Relaxed structures from a DFT study of gaseous Bi(OH); name: hydroxobismuth

They can include metastable forms and fragments. An ion may have rearranged or come apart. Learned potentials proposed many of the starting structures.

The neutral form of Bi(OH) (1 Bi, 1 H and 1 O atoms, triplet), relaxed in ωB97X-D3(BJ):
3
pbc="F F F"
Bi 0.457 -0.419 1.4
O -0.468 -0.102 -0.423
H 0.011 0.521 -0.977

The cation of Bi(OH) (1 Bi, 1 H and 1 O atoms, charge +1, doublet), relaxed in ωB97X-D3(BJ):
3
pbc="F F F"
Bi 0.448 -0.406 1.383
O -0.405 -0.11 -0.37
H -0.043 0.516 -1.014

The anion of Bi(OH) (1 Bi, 1 H and 1 O atoms, charge -1, doublet), relaxed in ωB97X-D3(BJ):
3
pbc="F F F"
Bi 0.52 -0.39 1.41
O -0.531 -0.117 -0.461
H 0.01 0.507 -0.949
